Relaxed structures from a DFT study of NH on Te's site in free-standing monolayer 2H-MoTe2

They can include metastable forms and reference structures, such as a clean host or a free molecule. Learned potentials proposed many of the starting structures, and made any amorphous part.

A slab (HMo36NTe71, charge +2), relaxed in r2SCAN+rVV10:
109
Lattice="21.2375 0 0 -10.6187 18.3922 0 0 0 20" pbc="T T F"
Te 0 2.043 7.998
Te 3.528 2.054 8.294
Te 17.708 2.052 8.286
Te -1.773 5.104 8.289
Te 1.774 5.096 8.294
Te 5.311 5.109 8.34
Te 15.922 5.111 8.335
Te -0.001 8.182 8.318
Te 10.618 14.295 8.335
Te -8.854 17.37 8.287
Te -5.303 17.364 8.321
Te 5.302 17.364 8.323
Te 8.859 17.374 8.287
Te 7.077 2.048 8.358
Te 10.617 2.047 8.376
Te 14.163 2.052 8.352
Te 8.848 5.114 8.375
Te 12.391 5.111 8.372
Te -3.538 8.17 8.351
Te 3.54 8.171 8.359
Te 7.084 8.171 8.375
Te 10.617 8.172 8.384
Te 14.156 8.177 8.372
Te -5.315 11.235 8.371
Te -1.771 11.243 8.362
Te 1.776 11.239 8.36
Te 5.312 11.234 8.374
Te 8.85 11.239 8.374
Te 12.391 11.236 8.371
Te -7.083 14.308 8.351
Te -3.536 14.303 8.361
Te -0.001 14.303 8.366
Te 3.54 14.305 8.361
Te 7.089 14.304 8.351
Te -1.768 17.376 8.36
Te 1.772 17.372 8.36
Mo 0.004 0.175 9.997
Mo -1.613 2.98 9.999
Mo 1.605 2.972 10.006
Mo 3.527 0.013 10.085
Mo 14.176 0.007 10.144
Mo 17.713 0.012 10.083
Mo 5.272 3.066 10.128
Mo 15.971 3.068 10.123
Mo 0.005 6.114 10.085
Mo 3.525 6.098 10.128
Mo 17.705 6.099 10.124
Mo -1.758 9.184 10.144
Mo 1.752 9.181 10.146
Mo -5.314 15.338 10.144
Mo 5.325 15.335 10.144
Mo 8.874 15.359 10.122
Mo 12.364 15.351 10.122
Mo -3.56 18.389 10.146
Mo 8.837 3.074 10.168
Mo 12.398 3.067 10.166
Mo 7.061 6.121 10.168
Mo 10.622 6.122 10.179
Mo 14.171 6.129 10.163
Mo -5.299 9.183 10.164
Mo 5.31 9.181 10.168
Mo 8.847 9.201 10.178
Mo 12.387 9.197 10.177
Mo -7.084 12.276 10.164
Mo -3.546 12.26 10.162
Mo 0.007 12.251 10.16
Mo 3.541 12.265 10.164
Mo 7.081 12.272 10.165
Mo 10.625 12.269 10.162
Mo -1.772 15.338 10.16
Mo 1.77 15.33 10.16
Mo 0.004 18.386 10.165
N -0.008 2.036 10.986
Te 7.034 2.044 11.942
Te 14.207 2.049 11.939
Te 3.403 2.051 11.868
Te 17.835 2.052 11.864
Te -1.715 4.993 11.86
Te 1.71 4.989 11.867
Te 5.272 5.086 11.948
Te 15.961 5.088 11.942
Te -3.515 8.134 11.941
Te -0.003 8.122 11.931
Te 3.516 8.136 11.94
Te -7.104 14.346 11.939
Te 7.109 14.344 11.94
Te 10.618 14.341 11.941
Te -5.356 17.393 11.928
Te 5.356 17.395 11.924
Te -8.922 17.476 11.861
Te 8.924 17.483 11.861
H -0.013 2.033 12.002
Te 10.619 2.043 11.959
Te 8.837 5.107 11.972
Te 12.406 5.104 11.97
Te 7.072 8.165 11.972
Te 10.618 8.173 11.975
Te 14.17 8.169 11.967
Te -5.312 11.237 11.96
Te -1.769 11.225 11.951
Te 1.772 11.221 11.956
Te 5.31 11.238 11.961
Te 8.851 11.257 11.967
Te 12.391 11.253 11.968
Te -3.55 14.314 11.952
Te -0.001 14.303 11.955
Te 3.555 14.319 11.952
Te -1.785 17.382 11.956
Te 1.791 17.378 11.954

A slab (HMo36NTe71, charge +1, net moment 1 μB), relaxed in r2SCAN+rVV10:
109
Lattice="21.2375 0 0 -10.6187 18.3922 0 0 0 20" pbc="T T F"
Te 0 2.043 8
Te 7.075 2.049 8.35
Te 3.529 2.053 8.288
Te 14.164 2.05 8.349
Te 17.708 2.052 8.288
Te -1.773 5.099 8.289
Te 1.773 5.098 8.289
Te 5.313 5.11 8.331
Te 15.924 5.11 8.331
Te -3.539 8.169 8.35
Te 0 8.181 8.314
Te -7.086 14.308 8.348
Te 7.088 14.308 8.348
Te 10.618 14.299 8.331
Te -8.858 17.373 8.288
Te -5.304 17.365 8.317
Te 5.304 17.366 8.319
Te 8.859 17.374 8.288
Te 10.619 2.047 8.365
Te 8.849 5.112 8.365
Te 12.39 5.111 8.366
Te 3.54 8.17 8.35
Te 7.083 8.174 8.365
Te 10.619 8.173 8.372
Te 14.157 8.176 8.365
Te -5.314 11.237 8.362
Te -1.773 11.241 8.355
Te 1.774 11.24 8.354
Te 5.313 11.237 8.363
Te 8.849 11.24 8.366
Te 12.39 11.239 8.366
Te -3.539 14.304 8.356
Te 0 14.304 8.357
Te 3.541 14.305 8.355
Te -1.769 17.375 8.354
Te 1.771 17.374 8.354
Mo 0.001 0.176 9.998
Mo -1.613 2.978 10
Mo 1.612 2.976 10.001
Mo 3.526 0.013 10.081
Mo 7.059 0 10.138
Mo 14.177 0.004 10.138
Mo 17.713 0.011 10.082
Mo 5.271 3.07 10.119
Mo 15.968 3.07 10.119
Mo 0.002 6.114 10.081
Mo 3.528 6.097 10.119
Mo 17.708 6.096 10.119
Mo -1.757 9.183 10.137
Mo 1.756 9.181 10.137
Mo -5.318 15.341 10.138
Mo 5.321 15.339 10.138
Mo 8.875 15.357 10.119
Mo 12.363 15.354 10.119
Mo 10.62 -0.001 10.154
Mo 8.84 3.069 10.156
Mo 12.398 3.067 10.156
Mo 7.064 6.124 10.154
Mo 10.62 6.127 10.166
Mo 14.172 6.127 10.154
Mo -5.303 9.187 10.156
Mo 5.306 9.185 10.156
Mo 8.849 9.199 10.166
Mo 12.388 9.197 10.166
Mo -7.081 12.273 10.156
Mo -3.545 12.26 10.154
Mo 0.002 12.255 10.151
Mo 3.543 12.262 10.154
Mo 7.082 12.272 10.156
Mo 10.62 12.272 10.154
Mo -1.77 15.333 10.151
Mo 1.77 15.33 10.151
N -0.002 2.04 10.984
Te 7.035 2.047 11.929
Te 10.618 2.044 11.949
Te 14.203 2.048 11.93
Te 3.407 2.053 11.86
Te 17.831 2.053 11.86
Te -1.713 4.994 11.858
Te 1.713 4.992 11.858
Te 5.277 5.09 11.936
Te 15.959 5.09 11.936
Te -3.517 8.136 11.929
Te 0 8.124 11.921
Te 3.518 8.136 11.929
Te -1.769 11.225 11.941
Te 1.771 11.224 11.942
Te 5.31 11.238 11.95
Te -7.104 14.344 11.93
Te -3.551 14.315 11.94
Te 0 14.304 11.945
Te 3.553 14.316 11.941
Te 7.106 14.343 11.931
Te 10.618 14.339 11.935
Te -5.353 17.394 11.92
Te -1.785 17.38 11.943
Te 1.787 17.379 11.942
Te 5.353 17.395 11.919
Te -8.92 17.478 11.857
Te 8.922 17.479 11.858
H -0.002 2.04 12
Te 8.837 5.107 11.956
Te 12.402 5.105 11.956
Te 7.072 8.167 11.956
Te 10.619 8.173 11.963
Te 14.168 8.169 11.956
Te -5.311 11.238 11.951
Te 8.85 11.253 11.955
Te 12.389 11.252 11.955

A slab (HMo36NTe71), relaxed in r2SCAN+rVV10:
109
Lattice="21.2375 0 0 -10.6187 18.3922 0 0 0 20" pbc="T T F"
Te -0.001 2.044 8.002
Te 7.072 2.048 8.346
Te 14.165 2.048 8.346
Te 3.53 2.051 8.289
Te 17.707 2.052 8.289
Te -1.772 5.096 8.289
Te 1.772 5.097 8.289
Te 5.312 5.111 8.326
Te 15.926 5.111 8.327
Te -3.54 8.166 8.347
Te 0 8.18 8.313
Te 3.54 8.166 8.346
Te -7.086 14.309 8.346
Te 0 14.305 8.349
Te 7.086 14.309 8.346
Te 10.619 14.302 8.326
Te -8.86 17.375 8.288
Te -5.304 17.367 8.313
Te -1.769 17.373 8.35
Te 5.304 17.368 8.313
Te 8.861 17.376 8.288
Te 10.619 2.048 8.355
Te 8.849 5.11 8.359
Te 12.388 5.11 8.36
Te 7.08 8.174 8.359
Te 10.619 8.174 8.361
Te 14.158 8.174 8.36
Te -5.313 11.238 8.355
Te -1.772 11.238 8.35
Te 1.772 11.238 8.35
Te 5.313 11.238 8.355
Te 8.85 11.239 8.359
Te 12.388 11.239 8.36
Te -3.541 14.303 8.35
Te 3.542 14.304 8.35
Te 1.77 17.373 8.35
Mo 0 0.178 9.999
Mo -1.616 2.977 10.001
Mo 1.616 2.977 10
Mo 3.526 0.008 10.079
Mo 7.06 -0.001 10.131
Mo 10.619 0.005 10.145
Mo 14.178 0 10.131
Mo 17.712 0.008 10.079
Mo 5.272 3.075 10.115
Mo 8.841 3.064 10.148
Mo 12.396 3.064 10.148
Mo 15.965 3.074 10.116
Mo 0 6.114 10.079
Mo 3.528 6.093 10.115
Mo 7.067 6.123 10.146
Mo 14.171 6.124 10.147
Mo 17.709 6.093 10.116
Mo -5.305 9.19 10.148
Mo -1.759 9.179 10.132
Mo 1.76 9.179 10.132
Mo 5.305 9.19 10.148
Mo -7.082 12.269 10.148
Mo -3.544 12.259 10.146
Mo 0 12.26 10.143
Mo 3.544 12.259 10.145
Mo 7.082 12.269 10.148
Mo 10.619 12.277 10.146
Mo -5.319 15.344 10.131
Mo -1.77 15.327 10.143
Mo 1.771 15.327 10.143
Mo 5.319 15.344 10.131
Mo 8.876 15.356 10.114
Mo 12.362 15.356 10.115
Mo 10.618 6.132 10.156
Mo 8.851 9.196 10.156
Mo 12.387 9.195 10.156
N 0.001 2.044 10.982
Te 7.037 2.046 11.92
Te 10.618 2.044 11.942
Te 14.2 2.046 11.921
Te 3.412 2.052 11.854
Te 17.825 2.052 11.855
Te -1.713 4.994 11.856
Te 1.713 4.994 11.855
Te 5.281 5.093 11.929
Te 8.839 5.105 11.944
Te 12.398 5.105 11.944
Te 15.956 5.092 11.93
Te -3.521 8.136 11.921
Te 0 8.127 11.915
Te 3.521 8.136 11.92
Te 7.071 8.168 11.943
Te 14.167 8.168 11.944
Te -5.31 11.239 11.942
Te -1.769 11.224 11.931
Te 1.769 11.224 11.931
Te 5.311 11.239 11.941
Te 8.851 11.251 11.943
Te 12.387 11.251 11.944
Te -7.103 14.341 11.92
Te -3.552 14.313 11.931
Te 0 14.305 11.938
Te 3.552 14.313 11.931
Te 7.103 14.341 11.92
Te 10.619 14.339 11.929
Te -5.35 17.394 11.914
Te -1.783 17.377 11.931
Te 1.783 17.377 11.931
Te 5.35 17.394 11.914
Te -8.92 17.477 11.855
Te 8.92 17.477 11.854
H 0 2.044 11.998
Te 10.619 8.174 11.953

A slab (HMo36NTe71), relaxed in r2SCAN+rVV10:
109
Lattice="21.2375 0 0 -10.6187 18.3922 0 0 0 20" pbc="T T F"
Te 0.003 2.014 7.968
Te -1.819 5.094 8.338
Te 1.824 5.095 8.338
Te 7.075 2.041 8.422
Te 10.621 2.04 8.435
Te 14.167 2.04 8.421
Te 3.516 2.065 8.379
Te 17.727 2.065 8.38
Te 5.337 5.11 8.397
Te 8.857 5.103 8.438
Te 12.385 5.103 8.438
Te 15.906 5.109 8.396
Te 0.003 8.145 8.387
Te -3.546 8.168 8.414
Te 3.552 8.168 8.414
Te 7.087 8.174 8.438
Te 10.621 8.172 8.44
Te 14.155 8.174 8.437
Te -5.312 11.235 8.432
Te -1.768 11.224 8.43
Te 1.773 11.224 8.431
Te 5.317 11.234 8.433
Te 8.851 11.236 8.438
Te 12.391 11.236 8.438
Te -7.081 14.302 8.42
Te -3.541 14.298 8.433
Te 0.002 14.296 8.428
Te 3.546 14.297 8.432
Te 7.085 14.301 8.42
Te 10.621 14.288 8.397
Te -8.864 17.361 8.361
Te -5.313 17.369 8.394
Te -1.771 17.366 8.433
Te 1.775 17.366 8.434
Te 5.318 17.368 8.393
Te 8.869 17.361 8.36
H 0.003 4.102 9.96
Mo 0.003 0.217 10.061
Mo -1.53 2.939 10.08
Mo 1.536 2.94 10.079
Mo 0.002 6.072 10.148
Mo 3.51 0.006 10.157
Mo 10.621 -0.001 10.226
Mo 17.732 0.005 10.157
Mo 5.291 3.087 10.191
Mo 8.842 3.057 10.227
Mo 12.401 3.056 10.227
Mo 15.95 3.087 10.191
Mo 3.564 6.103 10.186
Mo 7.077 6.123 10.224
Mo 10.621 6.129 10.235
Mo 14.166 6.123 10.223
Mo 17.678 6.103 10.186
Mo -5.302 9.188 10.225
Mo -1.757 9.153 10.205
Mo 1.762 9.153 10.205
Mo 5.307 9.188 10.226
Mo 8.854 9.194 10.235
Mo 12.389 9.194 10.235
Mo -3.542 12.247 10.224
Mo 0.002 12.247 10.221
Mo 3.547 12.247 10.224
Mo -7.078 12.266 10.227
Mo 7.083 12.266 10.227
Mo 10.621 12.27 10.224
Mo -5.321 15.342 10.211
Mo -1.768 15.318 10.224
Mo 1.773 15.317 10.224
Mo 5.326 15.341 10.211
Mo 8.879 15.332 10.187
Mo 12.363 15.332 10.188
Mo -3.564 18.389 10.212
Mo 3.569 18.389 10.212
N 0.002 2.003 10.954
Te 3.399 2.061 11.926
Te 17.843 2.061 11.926
Te -1.749 4.995 11.95
Te 1.754 4.995 11.949
Te -8.934 17.467 11.929
Te 8.939 17.467 11.929
Te 7.036 2.042 12.003
Te 10.621 2.039 12.021
Te 14.206 2.041 12.003
Te 5.299 5.093 12.01
Te 8.845 5.099 12.023
Te 12.398 5.099 12.022
Te 15.944 5.093 12.009
Te -3.524 8.131 12.001
Te 0.002 8.09 11.984
Te 3.529 8.132 12.002
Te 7.076 8.167 12.022
Te 10.621 8.172 12.032
Te 14.166 8.166 12.022
Te -5.309 11.234 12.021
Te -1.765 11.205 12.005
Te 1.77 11.205 12.005
Te 5.314 11.235 12.022
Te 8.853 11.248 12.023
Te 12.39 11.248 12.023
Te -7.103 14.337 12.002
Te -3.553 14.306 12.008
Te 0.002 14.293 12.017
Te 3.557 14.306 12.008
Te 7.108 14.337 12.002
Te 10.621 14.329 12.007
Te -5.362 17.396 11.993
Te -1.785 17.371 12.009
Te 1.79 17.37 12.008
Te 5.367 17.395 11.993

A slab (HMo36NTe71), relaxed in HSE06:
109
Lattice="21.0747 0 0 -10.5374 18.2512 0 0 0 20" pbc="T T F"
Te 0 2.028 8.014
Te 3.503 2.034 8.293
Te 7.019 2.032 8.349
Te 14.056 2.032 8.349
Te 17.572 2.035 8.293
Te -1.757 5.058 8.293
Te 1.757 5.058 8.293
Te 5.273 5.073 8.327
Te 15.802 5.073 8.327
Te -3.513 8.105 8.349
Te 0 8.121 8.315
Te 3.514 8.105 8.349
Te -7.031 14.198 8.349
Te 7.031 14.198 8.349
Te 10.537 14.19 8.327
Te -8.791 17.242 8.292
Te -5.261 17.233 8.315
Te 5.261 17.233 8.315
Te 8.792 17.242 8.292
Te 10.537 2.032 8.358
Te 8.782 5.071 8.362
Te 12.293 5.071 8.363
Te 7.026 8.112 8.363
Te 10.537 8.112 8.365
Te 14.048 8.112 8.362
Te -5.272 11.152 8.358
Te -1.758 11.154 8.354
Te 1.759 11.154 8.354
Te 5.272 11.152 8.358
Te 8.782 11.152 8.363
Te 12.293 11.152 8.363
Te -3.513 14.194 8.354
Te 0 14.196 8.352
Te 3.514 14.194 8.354
Te -1.755 17.239 8.354
Te 1.755 17.239 8.354
Mo 0 0.176 9.998
Mo -1.604 2.954 9.998
Mo 1.604 2.954 9.998
Mo 3.502 0.006 10.075
Mo 7.006 -0.001 10.127
Mo 10.537 0.006 10.142
Mo 14.069 -0.001 10.127
Mo 17.573 0.006 10.075
Mo 8.774 3.041 10.144
Mo 12.301 3.041 10.144
Mo 5.232 3.054 10.109
Mo 15.843 3.054 10.109
Mo 3.505 6.047 10.109
Mo 17.571 6.047 10.109
Mo 0 6.072 10.075
Mo 7.012 6.076 10.141
Mo 14.063 6.077 10.141
Mo -5.264 9.12 10.143
Mo -1.746 9.11 10.127
Mo 1.746 9.11 10.127
Mo 5.264 9.12 10.144
Mo -7.027 12.174 10.144
Mo -3.517 12.165 10.142
Mo 0 12.168 10.14
Mo 3.518 12.165 10.142
Mo 7.028 12.174 10.144
Mo 10.537 12.182 10.142
Mo -5.277 15.226 10.127
Mo -1.756 15.21 10.14
Mo 1.756 15.21 10.14
Mo 5.277 15.226 10.127
Mo 8.81 15.235 10.109
Mo 12.265 15.235 10.109
Mo 10.537 6.086 10.152
Mo 8.783 9.125 10.152
Mo 12.292 9.125 10.152
N 0 2.027 10.974
Te 3.391 2.036 11.842
Te 17.684 2.036 11.842
Te -1.702 4.961 11.842
Te 1.702 4.961 11.842
Te -8.849 17.339 11.842
Te 8.849 17.339 11.842
Te 6.982 2.031 11.907
Te 10.537 2.03 11.931
Te 14.093 2.031 11.908
Te 5.241 5.054 11.918
Te 8.771 5.066 11.932
Te 12.304 5.066 11.932
Te 15.834 5.054 11.918
Te -3.494 8.073 11.907
Te 0 8.068 11.904
Te 3.494 8.073 11.908
Te 7.017 8.105 11.932
Te 10.538 8.112 11.943
Te 14.058 8.105 11.932
Te -1.755 11.139 11.92
Te 1.756 11.139 11.92
Te -5.27 11.153 11.931
Te 5.27 11.153 11.931
Te 8.783 11.164 11.932
Te 12.292 11.164 11.932
Te -7.049 14.231 11.908
Te -3.525 14.204 11.92
Te 0 14.196 11.928
Te 3.525 14.204 11.92
Te 7.05 14.231 11.908
Te 10.537 14.227 11.918
Te -1.769 17.244 11.92
Te 1.769 17.244 11.92
Te -5.307 17.26 11.904
Te 5.307 17.26 11.904
H 0 2.027 11.986

A slab (HMo36NTe71, charge -1, net moment 1 μB), relaxed in r2SCAN+rVV10:
109
Lattice="21.2375 0 0 -10.6187 18.3922 0 0 0 20" pbc="T T F"
Te 0.002 1.92 7.938
Te 3.508 2.054 8.349
Te 0.002 8.284 8.297
Te -8.836 17.312 8.317
Te 8.841 17.312 8.317
Te 7.064 2.05 8.408
Te 10.621 2.052 8.42
Te 14.179 2.051 8.408
Te 17.735 2.055 8.35
Te -1.736 5.084 8.402
Te 1.741 5.084 8.401
Te 5.3 5.11 8.381
Te 8.846 5.104 8.423
Te 12.396 5.104 8.424
Te 15.942 5.11 8.381
Te -3.515 8.179 8.407
Te 3.519 8.179 8.407
Te 7.067 8.165 8.429
Te 10.621 8.159 8.424
Te 14.176 8.165 8.429
Te -5.302 11.235 8.411
Te 5.307 11.235 8.411
Te 8.846 11.217 8.418
Te 12.396 11.217 8.418
Te -1.772 11.273 8.419
Te 1.777 11.273 8.419
Te -7.069 14.283 8.396
Te -3.537 14.319 8.409
Te 0.002 14.33 8.407
Te 3.542 14.319 8.408
Te 7.073 14.283 8.396
Te 10.621 14.264 8.374
Te -5.308 17.37 8.369
Te -1.77 17.386 8.415
Te 1.775 17.386 8.415
Te 5.313 17.37 8.369
H 0.003 3.859 9.948
Mo 0.002 0.098 10.011
Mo -1.501 2.821 10.068
Mo 1.507 2.821 10.067
Mo -7.107 18.383 10.129
Mo 7.112 18.382 10.13
Mo 7.051 0.002 10.193
Mo 10.621 0.014 10.21
Mo 14.191 0.003 10.193
Mo 5.27 3.083 10.174
Mo 8.838 3.06 10.211
Mo 12.404 3.06 10.212
Mo 15.972 3.083 10.174
Mo 3.554 6.119 10.174
Mo 7.059 6.108 10.208
Mo 10.621 6.121 10.219
Mo 14.184 6.108 10.208
Mo 17.688 6.119 10.174
Mo 0.003 6.371 10.153
Mo -5.282 9.199 10.209
Mo -1.731 9.211 10.194
Mo 1.736 9.211 10.194
Mo 5.286 9.199 10.209
Mo 8.849 9.181 10.216
Mo 12.393 9.18 10.217
Mo 10.621 12.249 10.2
Mo -7.072 12.253 10.205
Mo -3.553 12.281 10.207
Mo 0.002 12.299 10.206
Mo 3.558 12.282 10.207
Mo 7.077 12.253 10.205
Mo -5.318 15.344 10.187
Mo -1.768 15.342 10.205
Mo 1.773 15.341 10.205
Mo 5.323 15.344 10.187
Mo 8.869 15.306 10.16
Mo 12.373 15.305 10.16
N 0.003 1.867 10.94
Te 3.387 2.04 11.921
Te 17.855 2.041 11.921
Te -1.683 4.988 11.872
Te 1.689 4.988 11.872
Te -8.924 17.428 11.899
Te 8.929 17.428 11.899
Te 7.023 2.048 11.982
Te 10.621 2.05 12.005
Te 14.219 2.048 11.982
Te 5.266 5.091 11.994
Te 8.835 5.1 12.006
Te 12.408 5.1 12.005
Te 15.977 5.091 11.995
Te -3.497 8.146 11.981
Te 3.502 8.146 11.981
Te 7.058 8.159 11.997
Te 10.621 8.162 12.013
Te 14.184 8.159 11.997
Te -5.303 11.239 12.006
Te 5.308 11.239 12.006
Te 8.849 11.234 12
Te 12.393 11.234 11.999
Te -1.771 11.26 11.988
Te 1.776 11.26 11.987
Te -7.096 14.324 11.976
Te -3.553 14.331 11.992
Te 0.002 14.331 12.005
Te 3.558 14.331 11.993
Te 7.101 14.324 11.976
Te 10.621 14.309 11.977
Te -5.366 17.395 11.969
Te -1.787 17.39 11.992
Te 1.792 17.39 11.992
Te 5.371 17.396 11.97
Te 0.002 8.237 12.062

A slab (HMo36NTe71, charge -1, net moment 1 μB), relaxed in r2SCAN+rVV10:
109
Lattice="21.2375 0 0 -10.6187 18.3922 0 0 0 20" pbc="T T F"
Te 0.005 2.127 7.975
Te 3.518 2.064 8.293
Te 17.725 2.059 8.29
Te -1.775 5.142 8.286
Te 1.779 5.147 8.282
Te 5.31 5.12 8.34
Te 15.931 5.119 8.339
Te 0 8.211 8.32
Te -7.071 14.292 8.34
Te 7.07 14.285 8.338
Te 10.621 14.275 8.338
Te 8.903 17.349 8.34
Te -8.886 17.352 8.328
Te -5.316 17.371 8.324
Te 5.323 17.368 8.323
Te 14.177 2.049 8.362
Te 7.068 2.051 8.36
Te 10.622 2.051 8.37
Te 8.85 5.112 8.377
Te 12.392 5.112 8.377
Te -3.539 8.187 8.355
Te 3.539 8.187 8.355
Te 7.078 8.177 8.378
Te 10.62 8.176 8.38
Te 14.161 8.178 8.378
Te -5.304 11.24 8.369
Te 5.303 11.237 8.367
Te 8.841 11.234 8.384
Te 12.394 11.238 8.387
Te -1.769 11.255 8.362
Te 1.77 11.255 8.362
Te -3.541 14.312 8.37
Te 0.001 14.316 8.361
Te 3.545 14.311 8.371
Te -1.77 17.38 8.363
Te 1.776 17.379 8.363
Mo 0.017 0.327 9.992
Mo -1.611 3.035 9.995
Mo 1.616 3.045 9.995
Mo 3.524 0.023 10.082
Mo 7.056 0 10.141
Mo 17.718 0.022 10.082
Mo 5.262 3.082 10.122
Mo 15.984 3.081 10.122
Mo -3.526 6.12 10.124
Mo 0.002 6.147 10.08
Mo 3.527 6.121 10.124
Mo -1.759 9.198 10.142
Mo 1.759 9.199 10.142
Mo -5.329 15.343 10.143
Mo 5.334 15.342 10.143
Mo 8.845 15.254 10.133
Mo 12.389 15.27 10.13
Mo 3.57 18.388 10.142
Mo 10.622 0.01 10.159
Mo 8.841 3.064 10.161
Mo 12.402 3.065 10.161
Mo 7.065 6.126 10.16
Mo 10.622 6.133 10.173
Mo 14.177 6.125 10.16
Mo -5.297 9.197 10.163
Mo 5.297 9.195 10.163
Mo 8.848 9.189 10.174
Mo 12.392 9.189 10.174
Mo -7.057 12.274 10.165
Mo -3.538 12.263 10.16
Mo 0.001 12.274 10.157
Mo 3.54 12.261 10.16
Mo 7.055 12.265 10.165
Mo 10.614 12.261 10.167
Mo -1.766 15.337 10.156
Mo 1.768 15.337 10.156
N 0.006 2.147 11.009
Te -8.947 17.464 11.817
Te 8.963 17.458 11.806
Te 7.026 2.049 11.926
Te 14.218 2.048 11.924
Te 3.39 2.067 11.85
Te 17.853 2.062 11.853
Te -1.71 5.029 11.859
Te 1.714 5.033 11.863
Te 5.273 5.098 11.936
Te 15.968 5.097 11.937
Te 0 8.147 11.923
Te -3.515 8.151 11.935
Te 3.516 8.151 11.935
Te -1.765 11.238 11.946
Te 1.766 11.237 11.946
Te -3.553 14.324 11.938
Te 3.556 14.323 11.937
Te -5.368 17.403 11.919
Te -1.786 17.386 11.942
Te 1.791 17.385 11.942
Te 5.375 17.4 11.92
Te 10.622 2.048 11.953
H 0.003 2.169 12.025
Te 8.838 5.105 11.956
Te 12.405 5.104 11.956
Te 7.066 8.168 11.957
Te 10.62 8.174 11.97
Te 14.174 8.168 11.958
Te -5.299 11.241 11.96
Te 5.298 11.237 11.962
Te 8.839 11.246 11.956
Te 12.396 11.249 11.953
Te -7.085 14.327 11.954
Te 0.001 14.317 11.952
Te 7.083 14.318 11.959
Te 10.623 14.316 11.953

A slab (HMo36NTe71, charge -2), relaxed in r2SCAN+rVV10:
109
Lattice="21.2375 0 0 -10.6187 18.3922 0 0 0 20" pbc="T T F"
Te 0.001 1.9 7.892
Te 0.002 8.322 8.183
Te 17.735 2.049 8.307
Te 3.503 2.052 8.309
Te 5.276 5.114 8.342
Te 15.965 5.114 8.342
Te 10.621 14.253 8.339
Te -8.831 17.298 8.278
Te 8.834 17.297 8.278
Te -5.306 17.371 8.332
Te 5.308 17.37 8.332
Te 7.055 2.058 8.38
Te 10.62 2.06 8.387
Te 14.185 2.057 8.379
Te -1.682 5.088 8.397
Te 1.683 5.093 8.402
Te 8.84 5.105 8.392
Te 12.401 5.105 8.393
Te -3.483 8.181 8.382
Te 3.491 8.182 8.377
Te 7.049 8.16 8.401
Te 10.621 8.156 8.392
Te 14.193 8.16 8.4
Te -5.29 11.232 8.375
Te 5.294 11.233 8.374
Te 8.84 11.209 8.387
Te 12.402 11.209 8.388
Te -1.767 11.284 8.395
Te 1.77 11.282 8.399
Te -7.06 14.275 8.363
Te -3.532 14.328 8.375
Te 0.002 14.347 8.369
Te 3.535 14.327 8.375
Te 7.064 14.275 8.364
Te -1.771 17.396 8.384
Te 1.773 17.396 8.384
H -0.001 3.81 9.924
Mo 0.001 0.071 9.97
Mo -1.496 2.786 10.024
Mo 1.494 2.787 10.026
Mo 5.255 3.089 10.139
Mo 15.985 3.087 10.139
Mo 3.535 6.109 10.137
Mo 17.71 6.101 10.138
Mo -0.007 6.516 10.117
Mo 8.864 15.292 10.122
Mo 12.377 15.292 10.122
Mo -7.104 18.379 10.091
Mo 7.106 18.378 10.091
Mo 7.047 0.006 10.159
Mo 10.62 0.025 10.178
Mo 14.193 0.006 10.159
Mo 8.837 3.063 10.179
Mo 12.404 3.062 10.179
Mo 7.045 6.1 10.173
Mo 10.62 6.12 10.186
Mo 14.197 6.1 10.174
Mo -5.269 9.206 10.175
Mo -1.659 9.214 10.16
Mo 1.669 9.206 10.16
Mo 5.271 9.208 10.175
Mo 8.845 9.173 10.183
Mo 12.398 9.171 10.183
Mo -7.063 12.246 10.171
Mo 7.067 12.244 10.171
Mo 10.62 12.241 10.164
Mo -3.558 12.296 10.175
Mo 0 12.332 10.175
Mo 3.563 12.297 10.175
Mo -5.315 15.349 10.153
Mo 5.317 15.348 10.153
Mo -1.764 15.354 10.174
Mo 1.767 15.353 10.174
N 0.001 1.825 10.909
Te -1.636 4.984 11.798
Te 1.638 4.992 11.794
Te 3.373 2.04 11.887
Te 17.866 2.037 11.887
Te 7.011 2.056 11.944
Te 14.229 2.055 11.944
Te -3.466 8.146 11.937
Te 3.473 8.146 11.942
Te -1.766 11.268 11.946
Te 1.769 11.266 11.943
Te -7.091 14.318 11.939
Te 7.094 14.317 11.938
Te 10.621 14.3 11.938
Te -8.922 17.415 11.857
Te -5.369 17.399 11.936
Te 5.371 17.398 11.936
Te 8.925 17.415 11.857
Te 10.62 2.058 11.974
Te 5.24 5.096 11.963
Te 8.827 5.102 11.971
Te 12.414 5.102 11.97
Te 16.001 5.095 11.963
Te 7.04 8.155 11.956
Te 10.621 8.159 11.979
Te 14.202 8.154 11.958
Te -5.293 11.236 11.976
Te 5.297 11.237 11.976
Te 8.844 11.227 11.962
Te 12.397 11.227 11.961
Te -3.551 14.34 11.961
Te 0.002 14.348 11.98
Te 3.554 14.34 11.961
Te -1.79 17.401 11.959
Te 1.792 17.401 11.959
Te 0.002 8.266 12.108
